Relaxed structures from a DFT study of an adlayer of SiH on Co/Si-terminated CoSi2(110)

They can include metastable forms and reference structures, such as a clean host or a free molecule. Learned potentials proposed many of the starting structures, and made any amorphous part.

A slab (Co30H13Si73), relaxed in rev-vdW-DF2 with the first 54 atoms held:
116
Lattice="11.3475 0 0 -3.7825 10.6985 0 0 0 25" pbc="T T F"
Co 0 0 6
Si 6.935 0.446 6
Si 9.456 1.337 6
Co 5.043 1.783 6
Si 0.63 2.229 6
Si 3.152 3.12 6
Co -1.261 3.566 6
Si 5.674 4.012 6
Si 8.195 4.904 6
Co 3.783 5.349 6
Si -0.63 5.795 6
Si 1.891 6.687 6
Co -2.522 7.132 6
Si 4.413 7.578 6
Si 6.935 8.47 6
Co 2.522 8.915 6
Si -1.891 9.361 6
Si 0.63 10.253 6
Si 1.261 0.446 7.891
Co 8.195 0.892 7.891
Si 3.783 1.337 7.891
Si 6.304 2.229 7.891
Co 1.891 2.675 7.891
Si 8.826 3.12 7.891
Si 0 4.012 7.891
Co 6.935 4.458 7.891
Si 2.522 4.904 7.891
Si 5.043 5.795 7.891
Co 0.63 6.241 7.891
Si 7.565 6.687 7.891
Si -1.261 7.578 7.891
Co 5.674 8.024 7.891
Si 1.261 8.47 7.891
Si 3.782 9.361 7.891
Co -0.63 9.807 7.891
Si 6.304 10.253 7.891
Co 0 0 9.783
Si 6.935 0.446 9.783
Si 9.456 1.337 9.783
Co 5.043 1.783 9.783
Si 0.63 2.229 9.783
Si 3.152 3.12 9.783
Co -1.261 3.566 9.783
Si 5.674 4.012 9.783
Si 8.195 4.904 9.783
Co 3.783 5.349 9.783
Si -0.63 5.795 9.783
Si 1.891 6.687 9.783
Co -2.522 7.132 9.783
Si 4.413 7.578 9.783
Si 6.935 8.47 9.783
Co 2.522 8.915 9.783
Si -1.891 9.361 9.783
Si 0.63 10.253 9.783
Co 8.223 0.902 11.625
Si 8.825 3.131 11.619
Si 2.52 4.902 11.629
Si 5.048 5.806 11.638
Si -1.272 7.566 11.647
Si 3.769 9.341 11.646
Si 1.224 0.446 11.658
Si 3.804 1.328 11.652
Si 6.275 2.247 11.652
Si -0.014 4.004 11.655
Si 7.571 6.696 11.667
Si 1.283 8.477 11.675
Co -0.644 9.807 11.704
Si 6.333 10.25 11.651
Co 1.905 2.657 11.772
Co 6.918 4.442 11.757
Co 0.644 6.252 11.758
Co 5.653 8.042 11.768
Si 6.953 0.456 13.269
Si 3.272 3.147 13.455
Si 8.232 4.91 13.548
Si -0.683 5.759 13.547
Si 1.974 6.695 13.511
Si 0.576 10.225 13.473
Si 9.409 1.309 13.552
Si 0.547 2.212 13.559
Co 10.013 3.508 13.581
Si 5.658 3.978 13.576
Co 3.808 5.357 13.586
Co -2.493 7.166 13.635
Si 4.362 7.623 13.583
Si 6.969 8.47 13.576
Si -1.91 9.384 13.551
Co 7.532 10.682 13.665
Co 5.099 1.626 13.86
Co 2.486 9.088 13.861
Si 0.167 4.178 15.166
Si 2.417 4.673 15.202
Si 5.202 5.997 15.227
Si 7.459 6.425 15.244
Si 1.474 0.385 15.274
Si 3.347 1.729 15.328
Si 8.678 2.936 15.277
Si -1.146 7.841 15.277
Si 1.156 7.912 15.313
Si 6.017 10.4 15.313
Si 6.411 2.567 15.475
Si 4.055 9.2 15.501
Si 5.932 0.119 15.6
H -0.227 4.145 16.615
H 1.069 10.433 16.591
H 1.158 0.08 16.711
H 10.163 0.135 16.706
H 3.657 2.135 16.74
H 9.203 2.96 16.685
H 2.783 4.76 16.656
H 4.778 5.923 16.666
H 7.898 6.37 16.682
H 1.665 7.711 16.713
H -1.62 7.928 16.702
H 5.861 3.115 16.763
H 3.939 8.467 16.808

A slab (Co30H15Si75), relaxed in rev-vdW-DF2 with the first 54 atoms held:
120
Lattice="11.3475 0 0 -3.7825 10.6985 0 0 0 25" pbc="T T F"
Co 0 0 6
Si 6.935 0.446 6
Si 9.456 1.337 6
Co 5.043 1.783 6
Si 0.63 2.229 6
Si 3.152 3.12 6
Co -1.261 3.566 6
Si 5.674 4.012 6
Si 8.195 4.904 6
Co 3.783 5.349 6
Si -0.63 5.795 6
Si 1.891 6.687 6
Co -2.522 7.132 6
Si 4.413 7.578 6
Si 6.935 8.47 6
Co 2.522 8.915 6
Si -1.891 9.361 6
Si 0.63 10.253 6
Si 1.261 0.446 7.891
Co 8.195 0.892 7.891
Si 3.783 1.337 7.891
Si 6.304 2.229 7.891
Co 1.891 2.675 7.891
Si 8.826 3.12 7.891
Si 0 4.012 7.891
Co 6.935 4.458 7.891
Si 2.522 4.904 7.891
Si 5.043 5.795 7.891
Co 0.63 6.241 7.891
Si 7.565 6.687 7.891
Si -1.261 7.578 7.891
Co 5.674 8.024 7.891
Si 1.261 8.47 7.891
Si 3.782 9.361 7.891
Co -0.63 9.807 7.891
Si 6.304 10.253 7.891
Co 0 0 9.783
Si 6.935 0.446 9.783
Si 9.456 1.337 9.783
Co 5.043 1.783 9.783
Si 0.63 2.229 9.783
Si 3.152 3.12 9.783
Co -1.261 3.566 9.783
Si 5.674 4.012 9.783
Si 8.195 4.904 9.783
Co 3.783 5.349 9.783
Si -0.63 5.795 9.783
Si 1.891 6.687 9.783
Co -2.522 7.132 9.783
Si 4.413 7.578 9.783
Si 6.935 8.47 9.783
Co 2.522 8.915 9.783
Si -1.891 9.361 9.783
Si 0.63 10.253 9.783
Si 3.798 1.326 11.621
Si 6.335 2.217 11.614
Si 8.84 3.154 11.65
Si 5.031 5.786 11.627
Si -1.257 7.571 11.644
Si 6.285 10.229 11.631
Si 1.216 0.434 11.659
Co 8.195 0.911 11.695
Si -0.01 4.011 11.652
Si 2.532 4.904 11.693
Co 0.641 6.243 11.709
Si 7.623 6.697 11.656
Co 5.675 7.99 11.716
Si 1.279 8.493 11.663
Si 3.767 9.385 11.667
Co -0.648 9.81 11.742
Co 1.886 2.667 11.784
Co 6.926 4.482 11.756
Si 9.518 1.375 13.404
Si 5.561 4.026 13.432
Si 4.353 7.529 13.406
Si 0.731 10.313 13.449
Si 3.264 3.098 13.472
Si 8.271 4.924 13.515
Si 1.889 6.716 13.488
Si -1.989 9.37 13.485
Co 5.145 1.79 13.551
Si 0.567 2.128 13.552
Si -0.569 5.789 13.598
Si 6.941 8.367 13.558
Si 7.039 0.444 13.699
Co -1.224 3.59 13.672
Co -2.411 7.091 13.663
Co 2.563 8.922 13.683
Co 7.41 10.586 13.663
Co 3.707 5.404 14.018
Si 3.619 1.219 15.142
Si 1.407 0.49 15.19
Si 6.395 2.607 15.232
Si 7.395 6.688 15.261
Si -1.177 8.021 15.302
Si 1.037 8.798 15.337
Si 8.675 3.243 15.4
Si 0.201 3.849 15.387
Si 5.538 5.347 15.377
Si 2.512 4.068 15.486
Si 6.131 9.797 15.484
Si 3.887 8.744 15.595
Si 8.432 0.91 15.782
Si 0.82 6.277 15.903
Si 3.236 6.486 16.131
H 4.022 1.241 16.587
H 5.888 2.472 16.634
H 1.079 0.437 16.656
H 8.785 3.997 16.701
H 5.475 4.739 16.747
H 7.765 6.93 16.695
H -1.703 8.254 16.689
H 1.172 9.414 16.703
H -0.15 3.386 16.776
H 3.04 3.565 16.799
H 6.849 9.426 16.754
H 3.393 9.475 16.818
H 7.596 0.821 17.037
H 0.076 6.333 17.228
H 3.591 5.99 17.513

A slab (Co30H15Si75), relaxed in rev-vdW-DF2 with the first 54 atoms held:
120
Lattice="11.3475 0 0 -3.7825 10.6985 0 0 0 25" pbc="T T F"
Co 0 0 6
Si 6.935 0.446 6
Si 9.456 1.337 6
Co 5.043 1.783 6
Si 0.63 2.229 6
Si 3.152 3.12 6
Co -1.261 3.566 6
Si 5.674 4.012 6
Si 8.195 4.904 6
Co 3.783 5.349 6
Si -0.63 5.795 6
Si 1.891 6.687 6
Co -2.522 7.132 6
Si 4.413 7.578 6
Si 6.935 8.47 6
Co 2.522 8.915 6
Si -1.891 9.361 6
Si 0.63 10.253 6
Si 1.261 0.446 7.891
Co 8.195 0.892 7.891
Si 3.783 1.337 7.891
Si 6.304 2.229 7.891
Co 1.891 2.675 7.891
Si 8.826 3.12 7.891
Si 0 4.012 7.891
Co 6.935 4.458 7.891
Si 2.522 4.904 7.891
Si 5.043 5.795 7.891
Co 0.63 6.241 7.891
Si 7.565 6.687 7.891
Si -1.261 7.578 7.891
Co 5.674 8.024 7.891
Si 1.261 8.47 7.891
Si 3.782 9.361 7.891
Co -0.63 9.807 7.891
Si 6.304 10.253 7.891
Co 0 0 9.783
Si 6.935 0.446 9.783
Si 9.456 1.337 9.783
Co 5.043 1.783 9.783
Si 0.63 2.229 9.783
Si 3.152 3.12 9.783
Co -1.261 3.566 9.783
Si 5.674 4.012 9.783
Si 8.195 4.904 9.783
Co 3.783 5.349 9.783
Si -0.63 5.795 9.783
Si 1.891 6.687 9.783
Co -2.522 7.132 9.783
Si 4.413 7.578 9.783
Si 6.935 8.47 9.783
Co 2.522 8.915 9.783
Si -1.891 9.361 9.783
Si 0.63 10.253 9.783
Si 6.316 2.205 11.607
Si 7.581 6.675 11.65
Si 3.773 9.391 11.644
Si 1.236 0.444 11.674
Co 8.222 0.911 11.654
Si 3.801 1.342 11.651
Co 1.884 2.691 11.74
Si 8.844 3.138 11.664
Si -0.049 4.006 11.681
Co 6.935 4.449 11.663
Si 2.555 4.896 11.693
Si 5.016 5.78 11.7
Si -1.278 7.57 11.659
Co 5.655 8.005 11.726
Si 1.263 8.484 11.651
Co -0.639 9.812 11.726
Si 6.322 10.248 11.661
Co 0.646 6.221 11.755
Si 5.638 3.957 13.392
Si 6.992 0.474 13.546
Si 9.452 1.343 13.473
Co 5.131 1.749 13.545
Si 0.527 2.227 13.468
Si -0.732 5.773 13.499
Si 1.973 6.695 13.503
Si 4.4 7.536 13.538
Si 6.963 8.494 13.487
Si -1.924 9.379 13.528
Si 0.694 10.245 13.541
Si 3.148 3.061 13.639
Si 8.09 4.87 13.607
Co 8.775 7.13 13.61
Co 2.573 8.891 13.597
Co 11.313 0.01 13.718
Co 10.014 3.566 13.752
Co 3.845 5.24 13.962
Si 3.561 1.177 15.17
Si -1.098 7.779 15.184
Si 1.145 8.307 15.212
Si 3.961 9.645 15.23
Si 7.439 6.492 15.302
Si 2.05 5.3 15.389
Si 1.347 0.501 15.502
Si 6.29 2.438 15.461
Si 6.221 10.11 15.541
Si 8.593 3.021 15.575
Si 0.028 4.13 15.565
Si 5.149 6.433 15.607
Si 4.703 4.209 15.98
H -0.611 5.104 16.538
H 6.772 9.031 16.461
H -2.292 10.088 16.523
H 4.029 1.271 16.593
H 6.182 1.489 16.631
H 8.582 4.139 16.599
H 4.559 7.35 16.646
H -1.482 7.756 16.633
H 3.355 9.744 16.604
H 2.306 5.964 16.716
H 8.018 6.475 16.685
H 1.483 8.461 16.666
Si 9.642 1.329 16.897
Si 0.459 2.216 16.878
H 3.683 3.913 17.058
H 8.987 1.054 18.221
H 1.201 2.459 18.161

A slab (Co30H15Si75), relaxed in rev-vdW-DF2 with the first 54 atoms held:
120
Lattice="11.3475 0 0 -3.7825 10.6985 0 0 0 25" pbc="T T F"
Co 0 0 6
Si 6.935 0.446 6
Si 9.456 1.337 6
Co 5.043 1.783 6
Si 0.63 2.229 6
Si 3.152 3.12 6
Co -1.261 3.566 6
Si 5.674 4.012 6
Si 8.195 4.904 6
Co 3.783 5.349 6
Si -0.63 5.795 6
Si 1.891 6.687 6
Co -2.522 7.132 6
Si 4.413 7.578 6
Si 6.935 8.47 6
Co 2.522 8.915 6
Si -1.891 9.361 6
Si 0.63 10.253 6
Si 1.261 0.446 7.891
Co 8.195 0.892 7.891
Si 3.783 1.337 7.891
Si 6.304 2.229 7.891
Co 1.891 2.675 7.891
Si 8.826 3.12 7.891
Si 0 4.012 7.891
Co 6.935 4.458 7.891
Si 2.522 4.904 7.891
Si 5.043 5.795 7.891
Co 0.63 6.241 7.891
Si 7.565 6.687 7.891
Si -1.261 7.578 7.891
Co 5.674 8.024 7.891
Si 1.261 8.47 7.891
Si 3.782 9.361 7.891
Co -0.63 9.807 7.891
Si 6.304 10.253 7.891
Co 0 0 9.783
Si 6.935 0.446 9.783
Si 9.456 1.337 9.783
Co 5.043 1.783 9.783
Si 0.63 2.229 9.783
Si 3.152 3.12 9.783
Co -1.261 3.566 9.783
Si 5.674 4.012 9.783
Si 8.195 4.904 9.783
Co 3.783 5.349 9.783
Si -0.63 5.795 9.783
Si 1.891 6.687 9.783
Co -2.522 7.132 9.783
Si 4.413 7.578 9.783
Si 6.935 8.47 9.783
Co 2.522 8.915 9.783
Si -1.891 9.361 9.783
Si 0.63 10.253 9.783
Co 5.631 8.029 11.535
Si 1.26 0.396 11.65
Si 6.296 2.234 11.643
Si 5.05 5.794 11.646
Si 6.314 10.244 11.641
Si 3.81 1.324 11.656
Si 8.856 3.151 11.659
Si 0.001 4.013 11.678
Co 6.971 4.474 11.694
Si 2.572 4.911 11.693
Si 7.556 6.723 11.659
Si -1.308 7.584 11.652
Si 1.3 8.473 11.666
Si 3.764 9.368 11.653
Co 8.243 0.925 11.777
Co 1.892 2.654 11.784
Co 0.618 6.248 11.815
Co -0.635 9.774 11.767
Si 8.223 4.947 13.428
Si 6.715 8.437 13.36
Si 6.89 0.415 13.49
Si 9.558 1.406 13.479
Si 0.559 2.125 13.466
Si 3.285 3.173 13.54
Si -0.737 5.84 13.507
Si 4.463 7.588 13.483
Si -1.923 9.349 13.537
Co 5.069 1.743 13.62
Si 5.768 3.99 13.574
Si 2.001 6.664 13.605
Si 0.658 10.202 13.594
Co 3.988 5.365 13.718
Co 2.595 8.909 13.684
Co -1.227 3.661 13.925
Co 8.578 7.248 13.896
Co 7.467 10.552 13.863
Si 3.674 1.092 15.245
Si 1.1 8.367 15.242
Si 1.41 0.677 15.301
Si 6.457 2.45 15.262
Si 0.663 3.474 15.345
Si 2.381 5.034 15.288
Si -1.033 7.427 15.341
Si 8.745 2.597 15.405
Si 9.604 0.023 15.467
Si 3.827 9.5 15.529
Si 5.323 5.707 15.609
Si 7.466 8.644 15.602
Si 7.713 5.994 15.732
Si -1.466 4.952 15.844
Si 5.322 7.929 16.482
H 4.106 1.028 16.683
H 5.966 2.467 16.678
H 0.514 2.868 16.706
H 2.636 5.369 16.731
H 1.41 8.505 16.708
H -2.921 9.115 16.655
H 3.117 10.214 16.66
H 1.056 0.64 16.757
H 5.05 4.793 16.779
H -1.317 7.608 16.811
H 10.058 0.358 16.865
H 9.171 2.614 16.855
H 7.869 6.727 17.069
H -0.796 4.72 17.182
H 5.433 8.055 17.986

A slab (Co30H15Si75), relaxed in rev-vdW-DF2 with the first 54 atoms held:
120
Lattice="11.3475 0 0 -3.7825 10.6985 0 0 0 25" pbc="T T F"
Co 0 0 6
Si 6.935 0.446 6
Si 9.456 1.337 6
Co 5.043 1.783 6
Si 0.63 2.229 6
Si 3.152 3.12 6
Co -1.261 3.566 6
Si 5.674 4.012 6
Si 8.195 4.904 6
Co 3.783 5.349 6
Si -0.63 5.795 6
Si 1.891 6.687 6
Co -2.522 7.132 6
Si 4.413 7.578 6
Si 6.935 8.47 6
Co 2.522 8.915 6
Si -1.891 9.361 6
Si 0.63 10.253 6
Si 1.261 0.446 7.891
Co 8.195 0.892 7.891
Si 3.783 1.337 7.891
Si 6.304 2.229 7.891
Co 1.891 2.675 7.891
Si 8.826 3.12 7.891
Si 0 4.012 7.891
Co 6.935 4.458 7.891
Si 2.522 4.904 7.891
Si 5.043 5.795 7.891
Co 0.63 6.241 7.891
Si 7.565 6.687 7.891
Si -1.261 7.578 7.891
Co 5.674 8.024 7.891
Si 1.261 8.47 7.891
Si 3.782 9.361 7.891
Co -0.63 9.807 7.891
Si 6.304 10.253 7.891
Co 0 0 9.783
Si 6.935 0.446 9.783
Si 9.456 1.337 9.783
Co 5.043 1.783 9.783
Si 0.63 2.229 9.783
Si 3.152 3.12 9.783
Co -1.261 3.566 9.783
Si 5.674 4.012 9.783
Si 8.195 4.904 9.783
Co 3.783 5.349 9.783
Si -0.63 5.795 9.783
Si 1.891 6.687 9.783
Co -2.522 7.132 9.783
Si 4.413 7.578 9.783
Si 6.935 8.47 9.783
Co 2.522 8.915 9.783
Si -1.891 9.361 9.783
Si 0.63 10.253 9.783
Co 5.671 8.019 11.537
Si 3.783 1.329 11.61
Si 6.306 2.227 11.649
Si 8.809 3.119 11.633
Si 0.019 4.022 11.607
Si 1.29 8.479 11.644
Si 1.246 0.433 11.673
Si 2.54 4.905 11.661
Si 5.019 5.795 11.673
Si 7.584 6.697 11.666
Si -1.308 7.584 11.668
Si 3.767 9.349 11.668
Si 6.335 10.24 11.662
Co 8.21 0.852 11.793
Co 1.9 2.671 11.775
Co 6.924 4.494 11.788
Co 0.615 6.27 11.752
Co -0.612 9.788 11.763
Si 1.918 6.705 13.439
Si 4.568 7.66 13.415
Si 6.798 8.392 13.39
Si 9.582 1.384 13.457
Si 0.586 2.195 13.537
Si 3.252 3.165 13.518
Si 8.286 4.913 13.506
Si -0.69 5.832 13.531
Si -1.895 9.368 13.503
Si 0.723 10.232 13.52
Si 6.888 0.418 13.58
Co 5.005 1.729 13.552
Co -1.204 3.605 13.565
Si 5.613 3.992 13.568
Co 3.835 5.55 13.944
Co 7.515 10.477 13.937
Co 8.73 7.266 13.98
Co 2.625 8.812 14.021
Si 3.658 1.147 15.23
Si 6.495 2.371 15.16
Si 8.718 2.97 15.188
Si 0.141 4.244 15.242
Si 1.371 0.893 15.307
Si 2.44 4.365 15.322
Si -0.867 7.282 15.417
Si 0.821 8.864 15.433
Si 9.688 0.16 15.484
Si 7.622 5.998 15.491
Si 3.281 7.174 15.539
Si 5.338 5.669 15.645
Si 7.723 8.747 15.629
Si 3.919 9.686 15.68
Si 5.562 8.006 16.51
H 6.109 2.282 16.607
H 9.059 3.124 16.64
H 0.952 1.143 16.729
H 4.109 1.241 16.66
H 2.884 4.115 16.735
H -0.323 4.197 16.669
H 8.185 5.68 16.85
H -1.094 6.786 16.816
H 2.527 6.895 16.816
H -2.671 9.095 16.757
H 1.068 9.341 16.835
H 10.015 0.689 16.853
H 5.129 4.853 16.891
H 3.265 10.215 16.928
H 5.515 7.969 18.018

A slab (Co30H16Si76), relaxed in rev-vdW-DF2 with the first 54 atoms held:
122
Lattice="11.3475 0 0 -3.7825 10.6985 0 0 0 25" pbc="T T F"
Co 0 0 6
Si 6.935 0.446 6
Si 9.456 1.337 6
Co 5.043 1.783 6
Si 0.63 2.229 6
Si 3.152 3.12 6
Co -1.261 3.566 6
Si 5.674 4.012 6
Si 8.195 4.904 6
Co 3.783 5.349 6
Si -0.63 5.795 6
Si 1.891 6.687 6
Co -2.522 7.132 6
Si 4.413 7.578 6
Si 6.935 8.47 6
Co 2.522 8.915 6
Si -1.891 9.361 6
Si 0.63 10.253 6
Si 1.261 0.446 7.891
Co 8.195 0.892 7.891
Si 3.783 1.337 7.891
Si 6.304 2.229 7.891
Co 1.891 2.675 7.891
Si 8.826 3.12 7.891
Si 0 4.012 7.891
Co 6.935 4.458 7.891
Si 2.522 4.904 7.891
Si 5.043 5.795 7.891
Co 0.63 6.241 7.891
Si 7.565 6.687 7.891
Si -1.261 7.578 7.891
Co 5.674 8.024 7.891
Si 1.261 8.47 7.891
Si 3.782 9.361 7.891
Co -0.63 9.807 7.891
Si 6.304 10.253 7.891
Co 0 0 9.783
Si 6.935 0.446 9.783
Si 9.456 1.337 9.783
Co 5.043 1.783 9.783
Si 0.63 2.229 9.783
Si 3.152 3.12 9.783
Co -1.261 3.566 9.783
Si 5.674 4.012 9.783
Si 8.195 4.904 9.783
Co 3.783 5.349 9.783
Si -0.63 5.795 9.783
Si 1.891 6.687 9.783
Co -2.522 7.132 9.783
Si 4.413 7.578 9.783
Si 6.935 8.47 9.783
Co 2.522 8.915 9.783
Si -1.891 9.361 9.783
Si 0.63 10.253 9.783
Co 8.232 0.896 11.573
Si 6.302 2.215 11.648
Si -0.008 4.019 11.639
Si 5.017 5.818 11.633
Si 7.57 6.696 11.644
Si -1.266 7.547 11.64
Si 1.267 8.508 11.645
Si 1.26 0.399 11.653
Si 3.837 1.301 11.662
Si 8.814 3.139 11.651
Si 2.524 4.9 11.682
Co 0.656 6.262 11.701
Si 3.75 9.366 11.663
Si 6.328 10.268 11.698
Co 1.909 2.634 11.76
Co 6.853 4.456 11.795
Co 5.648 8.044 11.806
Co -0.631 9.802 11.763
Si 7.048 0.477 13.341
Si 0.467 2.145 13.366
Si 9.349 1.307 13.541
Si 3.217 3.063 13.501
Si 5.499 3.999 13.495
Si 8.244 4.963 13.499
Si -0.616 5.718 13.545
Si 1.859 6.769 13.47
Si 4.305 7.553 13.482
Si -1.936 9.341 13.544
Co 10.054 3.544 13.644
Co -2.51 7.177 13.582
Si 6.943 8.497 13.631
Si 0.603 10.232 13.582
Co 5.143 1.697 13.848
Co 3.57 5.382 13.999
Co 2.544 9.071 13.992
Co 11.249 0.059 14.126
Si 7.358 6.677 15.225
Si -0.964 7.303 15.252
Si 3.534 1.465 15.413
Si 6.344 2.85 15.423
Si 8.636 3.181 15.399
Si 2.317 3.993 15.443
Si 5.371 5.511 15.358
Si 0.009 3.654 15.537
Si -1.983 10.638 15.48
Si 6.407 0.231 15.601
Si 1.169 8.132 15.586
Si 6.112 9.702 15.719
Si 3.974 8.612 15.818
Si 2.898 6.49 16.036
Si -0.244 1.334 16.144
Si 8.581 0.982 16.461
H 8.779 4.053 16.628
H -1.352 6.82 16.624
H 5.394 0.07 16.695
H -0.376 4.489 16.724
H 7.75 6.825 16.663
H -1.9 9.752 16.693
H 3.95 1.679 16.835
H 5.843 2.961 16.838
H 2.973 3.667 16.752
H 5.149 5.23 16.821
H 1.124 8.816 16.931
H 6.857 9.182 16.923
H 3.509 9.233 17.137
H 2.877 5.897 17.426
H 0.187 0.891 17.527
H 8.397 1.115 17.958

A slab (Co30H16Si76), relaxed in rev-vdW-DF2 with the first 54 atoms held:
122
Lattice="11.3475 0 0 -3.7825 10.6985 0 0 0 25" pbc="T T F"
Co 0 0 6
Si 6.935 0.446 6
Si 9.456 1.337 6
Co 5.043 1.783 6
Si 0.63 2.229 6
Si 3.152 3.12 6
Co -1.261 3.566 6
Si 5.674 4.012 6
Si 8.195 4.904 6
Co 3.783 5.349 6
Si -0.63 5.795 6
Si 1.891 6.687 6
Co -2.522 7.132 6
Si 4.413 7.578 6
Si 6.935 8.47 6
Co 2.522 8.915 6
Si -1.891 9.361 6
Si 0.63 10.253 6
Si 1.261 0.446 7.891
Co 8.195 0.892 7.891
Si 3.783 1.337 7.891
Si 6.304 2.229 7.891
Co 1.891 2.675 7.891
Si 8.826 3.12 7.891
Si 0 4.012 7.891
Co 6.935 4.458 7.891
Si 2.522 4.904 7.891
Si 5.043 5.795 7.891
Co 0.63 6.241 7.891
Si 7.565 6.687 7.891
Si -1.261 7.578 7.891
Co 5.674 8.024 7.891
Si 1.261 8.47 7.891
Si 3.782 9.361 7.891
Co -0.63 9.807 7.891
Si 6.304 10.253 7.891
Co 0 0 9.783
Si 6.935 0.446 9.783
Si 9.456 1.337 9.783
Co 5.043 1.783 9.783
Si 0.63 2.229 9.783
Si 3.152 3.12 9.783
Co -1.261 3.566 9.783
Si 5.674 4.012 9.783
Si 8.195 4.904 9.783
Co 3.783 5.349 9.783
Si -0.63 5.795 9.783
Si 1.891 6.687 9.783
Co -2.522 7.132 9.783
Si 4.413 7.578 9.783
Si 6.935 8.47 9.783
Co 2.522 8.915 9.783
Si -1.891 9.361 9.783
Si 0.63 10.253 9.783
Si 3.817 1.322 11.645
Si 5.066 5.831 11.564
Si 7.6 6.684 11.623
Si -1.237 7.54 11.634
Si 1.262 8.489 11.634
Si 1.267 0.411 11.659
Si 6.305 2.203 11.655
Co 1.879 2.652 11.747
Si 8.824 3.128 11.671
Si -0.031 4.005 11.65
Si 2.523 4.9 11.675
Co 0.637 6.224 11.658
Si 3.739 9.377 11.679
Co -0.63 9.805 11.736
Si 6.308 10.275 11.672
Co 8.207 0.883 11.755
Co 6.878 4.473 11.762
Co 5.701 8.039 11.761
Si 0.517 2.166 13.416
Si 5.455 4.074 13.431
Si 8.294 4.95 13.429
Si 1.832 6.703 13.435
Si 4.29 7.499 13.358
Si 3.15 3.108 13.524
Si 7.06 8.512 13.494
Si -1.892 9.303 13.5
Si 0.684 10.294 13.541
Si 9.461 1.324 13.551
Co 5.051 1.813 13.639
Si -0.566 5.716 13.57
Co -2.479 7.121 13.588
Si 6.954 0.473 13.685
Co 10.08 3.546 13.711
Co 2.478 8.923 13.676
Co 3.559 5.405 14.072
Co 11.315 0.068 14.171
Si 6.329 2.852 15.245
Si 7.347 6.8 15.236
Si 3.634 1.382 15.338
Si -0.912 7.335 15.256
Si 5.417 5.506 15.37
Si -1.877 10.553 15.438
Si 8.602 3.349 15.493
Si 2.372 4.026 15.532
Si 1.187 8.303 15.487
Si 4.053 8.64 15.472
Si 0.074 3.649 15.605
Si 6.272 9.431 15.554
Si 2.872 6.635 16.043
Si 7.361 0.335 16.104
Si -0.068 1.334 16.213
H 8.524 4.54 16.432
H 5.741 2.914 16.626
H -1.293 6.859 16.631
H 6.021 0.569 16.744
H 7.786 6.936 16.662
H 1.162 9.208 16.699
H -1.806 9.687 16.666
H 4.132 1.457 16.752
H 3.071 3.662 16.813
H -0.414 4.446 16.79
H 5.232 5.218 16.836
H 3.553 9.522 16.808
H 6.82 9.206 16.939
Si 9.099 1.566 17.009
H 0.728 0.933 17.442
H 2.938 6.1 17.456
H 8.941 1.97 18.448

A slab (Co30H16Si76), relaxed in rev-vdW-DF2 with the first 54 atoms held:
122
Lattice="11.3475 0 0 -3.7825 10.6985 0 0 0 25" pbc="T T F"
Co 0 0 6
Si 6.935 0.446 6
Si 9.456 1.337 6
Co 5.043 1.783 6
Si 0.63 2.229 6
Si 3.152 3.12 6
Co -1.261 3.566 6
Si 5.674 4.012 6
Si 8.195 4.904 6
Co 3.783 5.349 6
Si -0.63 5.795 6
Si 1.891 6.687 6
Co -2.522 7.132 6
Si 4.413 7.578 6
Si 6.935 8.47 6
Co 2.522 8.915 6
Si -1.891 9.361 6
Si 0.63 10.253 6
Si 1.261 0.446 7.891
Co 8.195 0.892 7.891
Si 3.783 1.337 7.891
Si 6.304 2.229 7.891
Co 1.891 2.675 7.891
Si 8.826 3.12 7.891
Si 0 4.012 7.891
Co 6.935 4.458 7.891
Si 2.522 4.904 7.891
Si 5.043 5.795 7.891
Co 0.63 6.241 7.891
Si 7.565 6.687 7.891
Si -1.261 7.578 7.891
Co 5.674 8.024 7.891
Si 1.261 8.47 7.891
Si 3.782 9.361 7.891
Co -0.63 9.807 7.891
Si 6.304 10.253 7.891
Co 0 0 9.783
Si 6.935 0.446 9.783
Si 9.456 1.337 9.783
Co 5.043 1.783 9.783
Si 0.63 2.229 9.783
Si 3.152 3.12 9.783
Co -1.261 3.566 9.783
Si 5.674 4.012 9.783
Si 8.195 4.904 9.783
Co 3.783 5.349 9.783
Si -0.63 5.795 9.783
Si 1.891 6.687 9.783
Co -2.522 7.132 9.783
Si 4.413 7.578 9.783
Si 6.935 8.47 9.783
Co 2.522 8.915 9.783
Si -1.891 9.361 9.783
Si 0.63 10.253 9.783
Co 8.198 0.904 11.645
Si 3.787 1.316 11.616
Si 6.324 2.226 11.592
Si 5.051 5.784 11.61
Si -1.26 7.58 11.633
Si 6.284 10.234 11.634
Si 1.211 0.427 11.669
Si 8.845 3.136 11.662
Si -0.019 4.017 11.665
Co 6.926 4.476 11.745
Si 2.533 4.899 11.7
Si 7.612 6.699 11.654
Co 5.667 7.987 11.688
Si 1.299 8.51 11.684
Si 3.771 9.372 11.699
Co 1.863 2.661 11.774
Co 0.677 6.278 11.752
Co -0.626 9.802 11.772
Si 3.243 3.105 13.447
Si 5.555 4.011 13.425
Si 4.383 7.499 13.417
Si 7.011 0.541 13.541
Si 9.439 1.344 13.478
Co 5.098 1.784 13.524
Si 0.518 2.126 13.536
Si 8.253 4.929 13.519
Si -0.645 5.769 13.515
Si 1.931 6.747 13.542
Si -2.004 9.385 13.503
Si 0.729 10.284 13.511
Co -2.432 7.108 13.638
Si 6.913 8.364 13.555
Co -1.253 3.573 13.719
Co 7.374 10.578 13.683
Co 2.642 9.028 13.907
Co 3.686 5.356 14.041
Si 3.576 1.284 15.134
Si 1.401 0.488 15.182
Si 6.447 2.59 15.183
Si 7.396 6.65 15.248
Si -1.209 7.992 15.288
Si 0.138 4.035 15.445
Si 5.557 5.29 15.385
Si 1.056 8.442 15.379
Si 8.709 3.1 15.499
Si 2.467 3.989 15.479
Si 4.348 8.431 15.577
Si 6.272 9.95 15.646
Si 3.225 10.584 15.95
Si 3.331 6.35 16.223
Si 0.921 6.174 16.305
H 5.633 0.176 16.457
H 3.949 1.356 16.585
H 5.864 2.445 16.559
H 8.697 4.154 16.592
H 1.097 0.454 16.655
Si 8.924 1.048 16.691
H 5.618 4.614 16.722
H 7.792 6.835 16.682
H -1.71 8.174 16.694
H 7.15 9.262 16.664
H -0.185 3.458 16.805
H 3.01 3.555 16.81
H 1.232 8.873 16.817
H 3.548 9.304 16.91
H 3.814 5.911 17.582
H 0.389 6.357 17.712
H 9.021 1.142 18.195
